Relaxed surfaces of Ti6B11Tl (R-3m)

Miller indices refer to the conventional cell with roughly a = 3.0 Å, c = 128.4 Å. A slab's termination, or an adsorbate's site, needn't be the most stable one. Unless it was free, the lattice is the bulk crystal's, which may come from another functional.

A (0 1 -1 14) slab (110 B, 60 Ti and 10 Tl atoms), relaxed in PBEsol with the first 115 atoms held:
180
Lattice="3.0333 0 0 0 44.2688 0 0 0 31.3184" pbc="T T F"
B 1.517 36.752 11.634
B 0 2.372 11.75
B 1.517 43.344 11.711
B 0 8.977 11.831
Ti 0 21.792 11.879
Ti 1.517 31.688 11.997
Ti 0 41.574 12.112
Ti 1.517 7.201 12.23
B 1.517 20.016 12.279
B 1.517 26.621 12.359
B 0 29.918 12.398
B 0 36.509 12.475
B 1.517 39.805 12.514
B 1.517 2.129 12.591
B 0 5.428 12.631
Ti 0 24.855 12.762
Tl 0 12.736 12.914
Ti 1.517 34.74 12.877
Ti 0 0.36 12.993
Ti 1.517 10.19 13.092
B 0 19.765 13.118
B 1.517 23.082 13.162
B 1.517 29.675 13.24
B 0 32.971 13.278
B 0 39.563 13.355
B 1.517 42.859 13.394
B 1.517 5.184 13.472
B 0 8.5 13.516
Ti 1.517 18.075 13.542
Ti 0 27.905 13.641
Tl 0 15.53 13.719
Ti 1.517 37.794 13.757
Ti 0 3.41 13.872
B 0 22.838 14.003
B 1.517 26.137 14.042
B 1.517 32.729 14.12
B 0 36.025 14.158
B 0 42.616 14.235
B 1.517 1.644 14.274
B 1.517 8.249 14.355
Ti 1.517 21.064 14.403
Ti 0 30.96 14.521
Ti 1.517 40.846 14.636
Ti 0 6.474 14.755
B 0 19.289 14.803
B 0 25.894 14.884
B 1.517 29.191 14.922
B 1.517 35.782 15
B 0 39.078 15.038
B 0 1.401 15.115
B 1.517 4.7 15.155
Ti 1.517 24.128 15.286
Tl 1.517 12.008 15.438
Ti 0 34.013 15.401
Ti 1.517 43.902 15.517
Ti 0 9.462 15.616
B 1.517 19.038 15.642
B 0 22.354 15.686
B 0 28.948 15.764
B 1.517 32.244 15.802
B 1.517 38.835 15.879
B 0 42.132 15.918
B 0 4.456 15.996
B 1.517 7.772 16.04
Ti 0 17.348 16.066
Tl 1.517 14.802 16.244
Ti 1.517 27.178 16.165
Ti 0 37.066 16.281
Ti 1.517 2.682 16.396
B 1.517 22.11 16.527
B 0 25.409 16.567
B 0 32.001 16.644
B 1.517 35.297 16.682
B 0 0.917 16.798
B 1.517 41.889 16.759
B 0 7.522 16.879
Ti 0 20.337 16.927
Ti 1.517 30.233 17.045
Ti 0 40.119 17.161
Ti 1.517 5.746 17.279
B 1.517 18.561 17.327
B 1.517 25.166 17.408
B 0 28.463 17.447
B 0 35.055 17.524
B 1.517 0.674 17.64
B 1.517 38.351 17.562
B 0 3.973 17.679
Ti 0 23.401 17.81
Ti 1.517 33.285 17.925
Tl 0 11.281 17.963
Ti 0 43.174 18.041
Ti 1.517 8.735 18.14
B 0 18.311 18.166
B 1.517 21.627 18.21
B 1.517 28.22 18.288
B 0 31.516 18.327
B 0 38.108 18.404
B 1.517 41.404 18.442
B 1.517 3.729 18.52
B 0 7.045 18.564
Ti 1.517 16.621 18.59
Ti 0 26.45 18.689
Tl 0 14.075 18.768
Ti 1.517 36.339 18.805
Ti 0 1.955 18.92
B 0 21.383 19.051
B 1.517 24.682 19.091
B 1.517 31.274 19.168
B 0 34.57 19.207
B 1.517 0.189 19.322
B 0 41.161 19.284
B 1.517 6.794 19.403
Ti 1.517 19.609 19.451
Ti 0 29.506 19.57
Ti 1.517 39.391 19.685
B 0 31.251 7.626
Ti 0 26.189 7.857
B 1.517 31.11 8.146
B 1.517 24.596 8.19
Ti 0 29.307 8.671
B 0 24.222 8.883
B 1.517 27.54 8.991
Ti 1.517 22.495 9.422
B 0 37.394 9.386
Ti 0 32.365 9.538
B 0 20.831 9.811
B 0 27.311 9.835
B 1.517 30.625 9.873
B 1.517 37.248 9.907
Tl 1.517 13.402 10.039
Ti 1.517 25.566 10.282
Ti 0 35.452 10.426
B 1.517 20.455 10.494
Ti 0 10.834 10.593
Tl 1.517 16.35 10.583
B 0 23.777 10.628
B 0 30.386 10.715
B 1.517 33.692 10.747
Ti 0 18.827 11.04
B 1.517 9.351 11.069
Ti 1.517 28.611 11.124
B 0 43.548 11.133
Ti 0 38.495 11.308
B 1.517 23.545 11.475
B 0 26.86 11.536
B 0 33.456 11.578
B 0 24.473 19.665
Ti 0 5.013 19.76
B 0 17.873 19.924
B 1.517 34.332 20.044
B 0 37.628 20.088
B 0 44.223 20.14
B 1.517 3.262 20.2
Ti 0 32.576 20.374
Ti 0 7.976 20.642
B 1.517 17.463 20.636
Ti 1.517 42.46 20.559
B 1.517 30.788 20.909
B 1.517 37.389 20.931
B 0 3.032 21.047
B 0 40.69 20.981
Tl 1.517 10.449 21.103
Ti 0 15.964 21.086
B 1.517 6.343 21.175
Ti 0 35.646 21.258
Ti 1.517 1.237 21.397
B 0 30.653 21.441
Tl 1.517 13.394 21.646
B 0 5.964 21.85
B 1.517 40.471 21.828
B 0 43.763 21.835
Ti 0 38.691 22.143
Ti 1.517 4.309 22.249
B 1.517 36.893 22.654
B 1.517 43.516 22.68
B 0 2.583 22.796
Ti 0 41.805 22.952
B 0 36.745 23.174
B 1.517 2.211 23.486
Ti 0 0.605 23.82

A (0 1 -1 17) slab (110 B, 60 Ti and 10 Tl atoms), relaxed in PBEsol with the first 116 atoms held:
180
Lattice="3.0333 0 0 1.5166 45.067 0 0 0 31.0724" pbc="T T F"
B 3.033 20.631 11.639
Ti 1.517 39.153 11.627
Ti 3.033 15.612 11.738
B 1.517 34.076 11.705
Tl 1.517 13.06 11.772
B 3.033 37.365 11.929
B 3.033 5.755 11.999
Ti 3.033 32.288 12.007
B 3.033 27.21 12.086
Ti 1.517 3.96 12.299
B 1.517 30.499 12.309
Ti 1.517 25.42 12.387
B 3.033 43.943 12.375
B 1.517 20.341 12.465
B 3.033 2.167 12.599
B 3.033 23.632 12.689
Ti 1.517 42.154 12.677
Ti 3.033 18.547 12.765
B 1.517 37.076 12.755
B 3.033 40.365 12.978
B 1.517 16.752 13.065
B 3.033 30.21 13.135
Ti 3.033 35.287 13.057
Ti 1.517 6.896 13.326
Tl 3.033 9.448 13.291
B 1.517 1.876 13.425
Ti 1.517 28.422 13.437
B 1.517 33.498 13.358
B 1.517 23.342 13.515
Ti 3.033 0.083 13.725
B 3.033 5.185 13.655
B 3.033 26.632 13.739
Ti 3.033 21.557 13.818
B 1.517 40.075 13.805
B 3.033 16.455 13.888
B 3.033 43.365 14.028
B 1.517 19.764 14.118
Ti 3.033 38.285 14.106
Ti 1.517 14.744 14.217
B 3.033 33.209 14.185
Tl 3.033 12.192 14.252
B 1.517 36.497 14.408
B 1.517 4.888 14.479
Ti 1.517 31.42 14.487
B 1.517 26.342 14.565
Ti 3.033 3.093 14.778
B 3.033 29.631 14.788
B 3.033 19.473 14.944
Ti 3.033 24.553 14.867
B 1.517 43.075 14.854
B 1.517 1.299 15.078
Ti 1.517 17.68 15.245
B 1.517 22.764 15.168
B 3.033 36.208 15.234
Ti 3.033 41.287 15.156
B 3.033 15.885 15.544
Ti 1.517 34.419 15.536
B 1.517 39.497 15.458
B 1.517 29.342 15.615
Ti 3.033 6.028 15.806
Tl 1.517 8.58 15.771
B 3.033 32.631 15.838
B 3.033 1.009 15.905
Ti 3.033 27.554 15.917
B 3.033 22.475 15.995
B 1.517 4.317 16.135
B 1.517 25.764 16.218
Ti 3.033 44.282 16.205
Ti 1.517 20.689 16.298
B 3.033 39.207 16.284
B 1.517 15.587 16.368
B 1.517 42.497 16.508
B 3.033 18.896 16.598
Ti 1.517 37.418 16.585
Tl 1.517 11.325 16.731
Ti 3.033 13.876 16.697
B 1.517 32.341 16.664
B 3.033 35.63 16.888
B 3.033 4.02 16.958
B 3.033 25.475 17.045
Ti 3.033 30.552 16.966
Ti 1.517 2.225 17.258
Ti 1.517 23.685 17.346
B 1.517 28.764 17.268
B 3.033 42.207 17.334
B 1.517 18.605 17.424
B 3.033 0.432 17.558
B 3.033 21.897 17.648
Ti 1.517 40.419 17.636
Ti 3.033 16.812 17.724
B 1.517 35.34 17.714
B 3.033 38.629 17.937
B 1.517 15.017 18.023
Ti 3.033 33.552 18.016
B 3.033 28.474 18.094
Ti 1.517 5.161 18.285
Tl 3.033 7.712 18.25
B 1.517 31.763 18.317
B 1.517 0.141 18.384
Ti 1.517 26.686 18.396
B 1.517 21.607 18.474
B 3.033 3.45 18.614
B 3.033 24.897 18.698
Ti 1.517 43.415 18.684
B 3.033 14.72 18.847
Ti 3.033 19.822 18.777
B 1.517 38.34 18.764
B 3.033 41.629 18.987
B 1.517 18.028 19.077
B 3.033 31.473 19.144
Ti 3.033 36.55 19.065
Tl 3.033 10.457 19.211
Ti 1.517 13.009 19.176
B 1.517 3.152 19.438
Ti 1.517 29.685 19.445
B 1.517 34.762 19.367
Ti 1.517 27.024 7.567
B 1.517 32.103 7.623
B 3.033 25.42 7.815
B 3.033 31.933 8.135
B 1.517 25.004 8.489
Ti 1.517 30.101 8.552
B 3.033 28.315 8.774
Ti 3.033 23.238 8.929
B 1.517 21.584 9.238
B 1.517 28.038 9.603
Ti 1.517 33.113 9.59
B 3.033 31.352 9.829
B 3.033 21.164 9.905
Ti 3.033 26.267 9.954
B 1.517 24.46 10.203
Ti 1.517 19.396 10.359
Tl 1.517 10.311 10.493
B 3.033 17.703 10.646
B 1.517 31.063 10.654
Ti 1.517 36.124 10.711
Ti 3.033 7.685 10.876
B 3.033 34.39 10.878
B 3.033 24.186 11.034
Ti 3.033 29.266 10.963
B 1.517 6.175 11.259
B 1.517 17.284 11.305
B 1.517 27.493 11.276
Ti 1.517 22.414 11.378
B 1.517 44.18 11.814
B 1.517 24.651 19.255
Ti 3.033 1.36 19.692
B 3.033 17.634 19.811
B 1.517 41.353 19.792
B 3.033 44.656 20.034
Ti 1.517 15.985 20.138
Ti 3.033 39.587 20.109
B 3.033 34.485 20.205
B 1.517 37.797 20.425
Ti 1.517 32.697 20.459
B 3.033 14.205 20.571
Ti 3.033 4.274 20.733
B 3.033 30.84 20.844
B 1.517 44.383 20.865
Ti 3.033 42.579 21.114
B 1.517 2.616 21.181
Tl 1.517 6.745 21.305
B 1.517 13.765 21.263
B 3.033 37.524 21.257
B 1.517 30.725 21.397
Ti 1.517 35.74 21.521
B 1.517 40.821 21.462
Ti 3.033 12.239 21.627
B 3.033 2.201 21.832
B 3.033 33.907 21.901
Ti 1.517 0.527 22.135
Tl 1.517 9.646 22.052
B 3.033 40.548 22.291
B 1.517 33.711 22.434
Ti 1.517 38.792 22.522
B 1.517 43.846 22.584
B 3.033 36.993 22.971
B 3.033 43.439 23.255
B 1.517 36.775 23.471
Ti 1.517 41.827 23.499

A (10-11) slab (88 B, 48 Ti and 8 Tl atoms), relaxed in PBEsol with the first 74 atoms held:
144
Lattice="3.0333 0 0 -1.5166 42.5467 0 0 0 28.5763" pbc="T T F"
Ti 1.517 11.171 11.629
Ti 1.517 7.998 11.695
Ti 1.517 1.643 11.825
Ti 1.517 4.819 11.76
Ti 0 41.012 11.891
Ti 0 34.657 12.022
Ti 0 37.836 11.956
Ti 0 31.484 12.087
Ti 0 25.186 12.216
Ti 0 28.296 12.152
B 0 15.98 12.406
B 0 9.604 12.537
B 0 12.784 12.472
B 0 6.426 12.603
B 0 0.072 12.733
B 0 3.249 12.668
B 1.517 39.442 12.799
B 1.517 33.087 12.93
B 1.517 36.265 12.864
B 1.517 29.909 12.995
Tl 1.517 22.808 13.141
B 1.517 26.719 13.061
Tl 1.517 19.901 13.201
B 1.517 12.8 13.347
B 1.517 15.99 13.282
B 1.517 9.621 13.413
B 1.517 3.267 13.544
B 1.517 6.444 13.478
B 1.517 0.09 13.609
B 0 36.283 13.74
B 0 39.46 13.674
B 0 33.105 13.805
B 0 26.729 13.936
B 0 29.925 13.871
Ti 0 17.522 14.126
Ti 0 14.413 14.19
Ti 0 8.052 14.321
Ti 0 11.225 14.256
Ti 0 4.873 14.386
Ti 0 1.697 14.452
Ti 1.517 41.066 14.517
Ti 1.517 34.711 14.648
Ti 1.517 37.89 14.582
Ti 1.517 31.538 14.713
Ti 1.517 25.241 14.843
Ti 1.517 28.35 14.779
B 1.517 16.034 15.032
B 1.517 12.838 15.098
B 1.517 6.48 15.229
B 1.517 9.658 15.164
B 1.517 3.303 15.294
B 1.517 0.126 15.36
B 0 39.496 15.425
B 0 36.319 15.491
B 0 29.963 15.621
B 0 33.141 15.556
B 0 26.773 15.687
Tl 0 19.955 15.827
Tl 0 22.862 15.768
B 0 16.044 15.908
B 0 9.676 16.039
B 0 12.854 15.974
B 0 6.498 16.104
B 0 0.144 16.235
B 0 3.321 16.17
B 1.517 39.514 16.301
B 1.517 33.159 16.431
B 1.517 36.337 16.366
B 1.517 29.979 16.497
B 1.517 26.783 16.563
Ti 1.517 14.467 16.816
Ti 1.517 17.576 16.752
Ti 1.517 8.106 16.947
Ti 1.517 11.279 16.882
B 0 6.37 7.641
B 1.517 39.329 7.816
B 1.517 42.519 7.75
B 1.517 29.818 8.016
B 1.517 26.604 8.092
B 1.517 6.373 8.169
B 1.517 0.054 8.299
B 0 39.271 8.37
B 0 26.534 8.639
B 0 29.897 8.565
Ti 0 4.792 9.216
Ti 0 8.013 9.152
Ti 0 1.611 9.274
Ti 1.517 40.956 9.289
Ti 1.517 37.759 9.4
Ti 1.517 31.454 9.531
Ti 1.517 34.608 9.546
Ti 1.517 28.243 9.552
Ti 1.517 25.08 9.671
Tl 0 22.581 9.911
B 1.517 3.203 10.041
B 1.517 6.399 9.97
B 1.517 9.501 9.968
B 1.517 0.04 10.099
Tl 0 19.639 10.24
B 0 36.185 10.239
B 0 39.362 10.168
B 0 33.06 10.303
B 0 26.637 10.436
B 0 29.878 10.363
B 0 9.659 10.724
B 0 3.221 10.905
B 0 6.408 10.854
B 0 0.045 10.976
B 1.517 39.395 11.041
B 1.517 36.225 11.11
B 1.517 29.881 11.237
B 1.517 33.057 11.176
B 1.517 26.679 11.312
Ti 1.517 17.457 11.561
Ti 1.517 14.371 11.711
Ti 1.517 4.921 16.937
Ti 1.517 1.757 17.01
Ti 0 41.114 16.987
Ti 0 37.955 17.134
Ti 0 28.389 17.256
Ti 0 31.577 17.265
Ti 0 34.764 17.251
Ti 0 25.31 17.412
B 0 12.867 17.731
B 0 16.085 17.658
B 0 9.624 17.843
B 0 3.356 17.966
B 1.517 33.122 18.235
B 1.517 36.447 18.166
B 1.517 3.366 18.508
B 1.517 16.125 18.535
B 1.517 9.786 18.605
B 1.517 12.863 18.618
Tl 1.517 23.131 18.73
B 0 36.395 18.723
B 0 33.197 18.788
Tl 1.517 20.188 19.057
Ti 0 17.686 19.299
Ti 0 11.245 19.423
Ti 0 14.51 19.414
B 1.517 16.222 20.328
B 1.517 12.836 20.418
B 0 16.159 20.872
B 0 12.917 20.954

A (01-15) slab (88 B, 48 Ti and 8 Tl atoms), relaxed in PBEsol with the first 77 atoms held:
144
Lattice="3.0333 0 0 1.5166 42.7624 0 0 0 28.9532" pbc="T T F"
Tl 1.517 21.617 11.849
B 1.517 38.346 11.81
B 1.517 5.157 11.915
Ti 3.033 13.157 11.858
Ti 3.033 30.357 11.868
B 1.517 41.507 12.136
B 1.517 8.318 12.241
Ti 3.033 16.251 12.177
B 1.517 25.508 12.25
Ti 3.033 33.514 12.193
B 3.033 1.906 12.461
Ti 3.033 36.677 12.519
B 1.517 11.482 12.566
B 1.517 28.682 12.576
B 3.033 5.067 12.786
Ti 3.033 39.837 12.844
B 1.517 14.662 12.894
B 1.517 31.845 12.902
B 3.033 8.228 13.112
B 3.033 25.41 13.12
Ti 1.517 0.236 13.169
B 1.517 35.006 13.227
B 3.033 11.391 13.437
B 3.033 28.591 13.447
Ti 1.517 3.396 13.495
B 1.517 38.167 13.552
Ti 1.517 6.559 13.82
B 3.033 14.564 13.764
Ti 1.517 23.822 13.837
B 3.033 31.754 13.773
B 1.517 41.328 13.878
Ti 1.517 9.716 14.145
B 3.033 34.916 14.098
B 3.033 1.727 14.203
Tl 3.033 18.456 14.164
Ti 1.517 26.916 14.155
B 3.033 38.077 14.423
B 3.033 4.888 14.528
Ti 1.517 12.888 14.472
Tl 3.033 21.348 14.462
Ti 1.517 30.088 14.481
B 3.033 41.238 14.749
Ti 1.517 15.982 14.79
Ti 1.517 33.245 14.806
B 3.033 8.049 14.854
B 3.033 25.239 14.863
B 1.517 1.637 15.074
Ti 1.517 36.408 15.132
B 3.033 11.213 15.179
B 3.033 28.413 15.189
B 1.517 4.798 15.399
B 3.033 14.393 15.507
B 3.033 31.576 15.515
Ti 1.517 39.568 15.457
B 1.517 7.959 15.725
B 1.517 25.142 15.733
B 3.033 34.737 15.84
Ti 1.517 42.729 15.782
Ti 3.033 3.127 16.108
B 1.517 11.122 16.05
B 1.517 28.322 16.06
B 3.033 37.898 16.166
Ti 3.033 6.29 16.433
B 1.517 14.295 16.377
Ti 3.033 23.553 16.45
B 1.517 31.485 16.386
B 3.033 41.059 16.491
B 1.517 34.647 16.711
B 1.517 1.458 16.816
Ti 3.033 9.447 16.758
Tl 1.517 18.187 16.778
Ti 3.033 26.647 16.768
B 1.517 37.808 17.037
B 1.517 4.619 17.142
Ti 3.033 12.619 17.085
Tl 1.517 21.079 17.075
Ti 3.033 29.819 17.094
B 1.517 29.152 7.646
B 3.033 29.104 8.173
B 1.517 38.677 8.613
Ti 1.517 27.399 9.023
B 3.033 38.621 9.155
Ti 1.517 30.594 9.333
B 3.033 5.382 9.571
B 3.033 25.844 9.721
Ti 1.517 33.767 9.724
B 3.033 8.567 9.895
B 3.033 28.926 9.967
Ti 1.517 36.946 9.974
B 1.517 5.264 10.116
B 3.033 32.134 10.279
Ti 1.517 40.092 10.299
B 1.517 25.616 10.437
B 1.517 8.572 10.454
B 3.033 35.255 10.603
Ti 3.033 0.49 10.709
B 1.517 28.847 10.842
B 3.033 38.436 10.942
Ti 3.033 3.64 10.956
B 1.517 32.025 11.147
Ti 3.033 6.825 11.23
Tl 1.517 18.661 11.236
Ti 3.033 24.126 11.254
B 3.033 41.617 11.264
B 1.517 35.184 11.474
B 1.517 1.972 11.59
Ti 3.033 9.993 11.607
Ti 3.033 27.192 11.588
Ti 3.033 15.734 17.403
Ti 3.033 32.983 17.392
B 1.517 40.952 17.363
B 1.517 7.775 17.47
B 1.517 25.034 17.527
B 3.033 1.391 17.691
Ti 3.033 36.162 17.664
B 1.517 10.937 17.799
B 3.033 4.554 18.013
Ti 3.033 39.291 17.988
B 1.517 14.131 18.114
B 1.517 31.256 18.187
B 3.033 7.664 18.336
B 3.033 24.784 18.3
Ti 3.033 42.466 18.37
B 1.517 34.536 18.509
Ti 1.517 2.887 18.649
B 3.033 10.833 18.666
B 3.033 31.28 18.756
Ti 1.517 6.034 18.894
B 3.033 14.066 18.988
Ti 1.517 23.37 19.017
B 3.033 34.409 19.054
B 1.517 40.717 19.148
Ti 1.517 9.168 19.297
B 3.033 1.262 19.487
Ti 1.517 12.363 19.666
B 3.033 40.727 19.704
Ti 1.517 15.536 19.926
B 1.517 1.139 20.03
Tl 3.033 18.048 20.014
Tl 3.033 21.009 20.066
B 3.033 10.599 20.448
B 3.033 13.959 20.779
B 1.517 10.61 21
B 1.517 13.825 21.309

A (0 1 -1 11) slab (110 B, 60 Ti and 10 Tl atoms), relaxed in PBEsol with the first 104 atoms held:
180
Lattice="3.0333 0 0 1.5166 43.6145 0 0 0 30.7177" pbc="T T F"
B 1.517 4.85 11.713
Ti 1.517 12.927 11.746
Ti 1.517 20.825 11.739
B 1.517 28.902 11.772
B 3.033 25.606 11.924
Ti 3.033 33.745 11.971
B 3.033 41.879 12.017
Tl 3.033 18.294 12.064
Ti 3.033 3.108 12.216
B 1.517 38.587 12.17
B 3.033 11.264 12.267
B 1.517 7.951 12.415
Ti 1.517 23.859 12.426
B 1.517 32.002 12.474
B 3.033 28.708 12.626
B 1.517 1.364 12.719
Ti 3.033 36.844 12.673
Ti 3.033 6.203 12.917
B 3.033 22.109 12.928
B 1.517 41.686 12.871
B 1.517 11.063 13.12
Ti 1.517 26.969 13.13
B 1.517 35.101 13.176
B 3.033 31.808 13.328
B 1.517 4.464 13.421
Ti 3.033 39.943 13.374
B 3.033 1.17 13.573
Ti 3.033 9.313 13.621
B 3.033 25.221 13.632
B 1.517 21.908 13.78
Ti 1.517 30.064 13.831
B 1.517 38.2 13.878
Tl 1.517 14.878 13.983
B 3.033 34.907 14.03
B 1.517 7.566 14.123
Ti 3.033 43.041 14.076
B 3.033 4.27 14.275
Ti 3.033 12.347 14.308
Ti 3.033 20.245 14.301
B 3.033 28.322 14.334
B 1.517 25.026 14.486
Ti 1.517 33.165 14.533
Tl 1.517 17.714 14.626
B 1.517 41.299 14.579
B 3.033 38.006 14.732
Ti 1.517 2.528 14.778
B 1.517 10.684 14.829
B 3.033 7.371 14.977
Ti 3.033 23.279 14.988
B 3.033 31.422 15.036
B 1.517 28.128 15.188
Ti 1.517 36.263 15.235
B 3.033 0.784 15.281
B 3.033 41.106 15.433
Ti 1.517 5.623 15.479
B 1.517 21.529 15.49
B 3.033 10.483 15.682
Ti 3.033 26.389 15.692
B 3.033 34.521 15.738
B 1.517 31.228 15.89
Ti 1.517 39.363 15.937
B 3.033 3.884 15.983
B 1.517 0.59 16.135
Ti 1.517 8.733 16.183
B 1.517 24.641 16.194
B 3.033 21.328 16.342
Ti 3.033 29.484 16.393
B 3.033 37.62 16.44
Tl 3.033 14.298 16.546
B 1.517 34.327 16.592
Ti 1.517 42.461 16.638
B 3.033 6.986 16.685
B 1.517 3.69 16.837
Ti 1.517 11.767 16.87
Ti 1.517 19.665 16.863
B 1.517 27.742 16.896
B 3.033 24.446 17.048
Ti 3.033 32.585 17.095
B 3.033 40.719 17.141
Tl 3.033 17.134 17.188
Ti 3.033 1.948 17.34
B 1.517 37.426 17.294
B 3.033 10.104 17.391
B 1.517 6.791 17.539
Ti 1.517 22.699 17.55
B 1.517 30.841 17.598
B 1.517 0.204 17.843
B 3.033 27.548 17.75
Ti 3.033 35.683 17.797
Ti 3.033 5.043 18.041
B 1.517 40.525 17.995
B 3.033 20.949 18.052
B 1.517 9.903 18.244
Ti 1.517 25.808 18.254
B 1.517 33.941 18.3
B 1.517 3.304 18.545
B 3.033 30.648 18.452
Ti 3.033 38.783 18.499
B 3.033 0.01 18.697
Ti 3.033 8.153 18.745
B 3.033 24.061 18.756
B 1.517 20.748 18.904
Ti 1.517 28.904 18.955
B 1.517 37.04 19.002
B 1.517 33.054 7.635
B 3.033 32.936 8.15
Ti 1.517 31.13 8.791
B 3.033 29.53 9.295
Ti 1.517 34.277 9.482
B 1.517 42.374 9.719
B 3.033 32.548 9.909
B 1.517 29.207 9.995
B 3.033 42.197 10.246
Ti 1.517 37.393 10.254
B 3.033 1.867 10.389
B 1.517 22.659 10.614
Ti 3.033 27.505 10.641
B 3.033 35.701 10.602
B 1.517 32.365 10.77
Ti 1.517 40.481 10.886
B 1.517 1.752 10.955
B 3.033 4.989 11.111
Tl 3.033 15.434 11.11
B 1.517 25.885 11.134
Ti 1.517 9.817 11.205
B 3.033 22.494 11.155
Ti 3.033 30.636 11.309
B 3.033 38.753 11.313
B 1.517 35.489 11.454
Ti 1.517 43.595 11.544
B 3.033 8.218 11.618
B 3.033 33.73 19.152
Ti 3.033 41.889 19.194
B 1.517 6.409 19.254
B 3.033 3.106 19.376
Ti 3.033 11.182 19.438
Ti 3.033 19.083 19.493
B 3.033 27.216 19.537
Tl 1.517 13.633 19.575
B 1.517 23.896 19.617
Ti 1.517 32.006 19.575
B 1.517 40.152 19.71
Ti 1.517 1.371 19.895
B 3.033 36.872 19.865
B 1.517 9.519 19.951
Tl 1.517 16.499 20.034
B 3.033 6.208 20.102
Ti 3.033 22.128 20.076
B 1.517 26.884 20.259
Ti 1.517 35.114 20.332
B 1.517 43.248 20.408
Ti 1.517 4.451 20.56
B 1.517 20.422 20.633
B 3.033 39.988 20.567
B 3.033 9.342 20.815
Ti 3.033 25.258 20.751
B 3.033 33.285 20.899
Ti 1.517 38.247 20.992
B 3.033 2.733 21.094
Ti 1.517 7.559 21.299
B 3.033 43.053 21.271
B 1.517 23.562 21.387
B 3.033 20.243 21.496
B 1.517 33.226 21.451
B 3.033 36.529 21.63
Ti 1.517 41.355 21.632
B 3.033 5.824 21.851
Ti 1.517 10.761 21.891
B 1.517 2.531 21.95
Ti 1.517 18.617 22.003
B 3.033 23.237 22.102
B 1.517 36.34 22.153
Ti 3.033 0.832 22.333
Ti 1.517 21.661 22.544
B 1.517 5.532 22.599
B 3.033 9.022 22.566
Tl 3.033 13.202 22.665
Ti 3.033 3.944 23.016
Tl 3.033 16.197 22.961
B 1.517 8.885 23.068

A (01-15) slab (88 B, 48 Ti and 8 Tl atoms), relaxed in PBEsol with the first 69 atoms held:
144
Lattice="3.0333 0 0 1.5166 42.7624 0 0 0 27.9769" pbc="T T F"
Ti 3.033 36.677 11.543
B 1.517 11.482 11.59
B 1.517 28.682 11.6
B 3.033 5.067 11.81
B 1.517 14.662 11.917
B 1.517 31.845 11.925
Ti 3.033 39.837 11.868
B 3.033 8.228 12.136
B 3.033 25.41 12.143
Ti 1.517 0.236 12.193
B 1.517 35.006 12.251
Ti 1.517 3.396 12.518
B 3.033 11.391 12.461
B 3.033 28.591 12.471
B 1.517 38.167 12.576
Ti 1.517 6.559 12.844
B 3.033 14.564 12.788
B 3.033 31.754 12.796
Ti 1.517 23.822 12.86
B 1.517 41.328 12.902
B 3.033 34.916 13.122
B 3.033 1.727 13.227
Ti 1.517 9.716 13.169
Tl 3.033 18.456 13.188
Ti 1.517 26.916 13.179
B 3.033 38.077 13.447
Ti 1.517 12.888 13.495
Tl 3.033 21.348 13.486
Ti 1.517 30.088 13.505
B 3.033 4.888 13.552
Ti 1.517 15.982 13.814
Ti 1.517 33.245 13.83
B 3.033 41.238 13.773
B 3.033 8.049 13.878
B 3.033 25.239 13.886
B 1.517 1.637 14.098
B 3.033 11.213 14.203
B 3.033 28.413 14.213
Ti 1.517 36.408 14.156
B 1.517 4.798 14.423
B 3.033 14.393 14.531
B 3.033 31.576 14.539
Ti 1.517 39.568 14.481
B 1.517 7.959 14.749
B 1.517 25.142 14.757
Ti 1.517 42.729 14.806
B 3.033 34.737 14.864
Ti 3.033 3.127 15.131
B 1.517 11.122 15.074
B 1.517 28.322 15.084
B 3.033 37.898 15.189
B 1.517 14.295 15.401
B 1.517 31.485 15.409
Ti 3.033 6.29 15.457
Ti 3.033 23.553 15.473
B 3.033 41.059 15.515
B 1.517 34.647 15.735
B 1.517 1.458 15.84
Ti 3.033 9.447 15.782
Tl 1.517 18.187 15.801
Ti 3.033 26.647 15.792
Ti 3.033 12.619 16.108
Tl 1.517 21.079 16.099
Ti 3.033 29.819 16.118
B 1.517 37.808 16.06
B 1.517 4.619 16.165
Ti 3.033 15.713 16.427
Ti 3.033 32.976 16.443
B 1.517 40.969 16.386
B 1.517 38.671 7.636
B 3.033 38.617 8.177
Ti 1.517 30.577 8.429
B 3.033 5.383 8.595
Ti 1.517 33.745 8.746
B 3.033 8.568 8.922
B 3.033 25.727 8.948
B 3.033 29.052 9.04
Ti 1.517 36.939 8.995
B 1.517 5.262 9.138
B 3.033 32.104 9.317
Ti 1.517 40.089 9.318
B 1.517 8.576 9.479
B 1.517 25.637 9.481
B 3.033 35.248 9.624
Ti 3.033 0.491 9.727
B 1.517 28.862 9.821
Ti 3.033 3.636 9.977
B 3.033 38.433 9.963
Tl 1.517 18.545 10.209
Tl 1.517 21.511 10.239
B 1.517 32.013 10.187
Ti 3.033 6.824 10.256
Ti 3.033 24.025 10.318
B 3.033 41.617 10.282
B 1.517 35.176 10.496
B 1.517 1.969 10.612
Ti 3.033 9.993 10.631
Ti 3.033 27.208 10.575
B 1.517 38.344 10.831
B 1.517 5.135 10.935
Ti 3.033 30.369 10.935
Ti 3.033 13.155 11.031
B 1.517 41.509 11.148
Ti 3.033 33.511 11.224
B 1.517 8.335 11.265
Ti 3.033 16.226 11.255
B 1.517 25.497 11.27
B 3.033 1.9 11.481
B 1.517 7.774 16.493
B 1.517 24.994 16.503
B 3.033 1.393 16.714
Ti 3.033 36.165 16.689
B 1.517 10.933 16.823
B 1.517 28.168 16.876
B 3.033 4.554 17.036
Ti 3.033 39.296 17.01
B 1.517 14.122 17.142
B 1.517 31.274 17.215
B 3.033 7.664 17.359
B 3.033 24.903 17.38
Ti 3.033 42.471 17.394
B 1.517 34.534 17.533
Ti 1.517 2.888 17.674
B 3.033 10.829 17.691
B 3.033 27.981 17.665
B 3.033 31.249 17.795
Ti 1.517 6.033 17.918
B 3.033 14.056 18.016
Ti 1.517 23.317 18.014
B 3.033 34.42 18.08
B 1.517 40.721 18.171
Ti 1.517 9.163 18.322
Ti 1.517 26.44 18.263
B 3.033 1.266 18.511
Ti 1.517 12.353 18.695
B 3.033 40.731 18.727
Ti 1.517 15.51 18.967
Tl 3.033 18.027 19.041
B 1.517 1.143 19.055
Tl 3.033 20.993 19.077
B 3.033 10.59 19.472
B 3.033 13.938 19.811
B 1.517 10.6 20.026
B 1.517 13.804 20.345
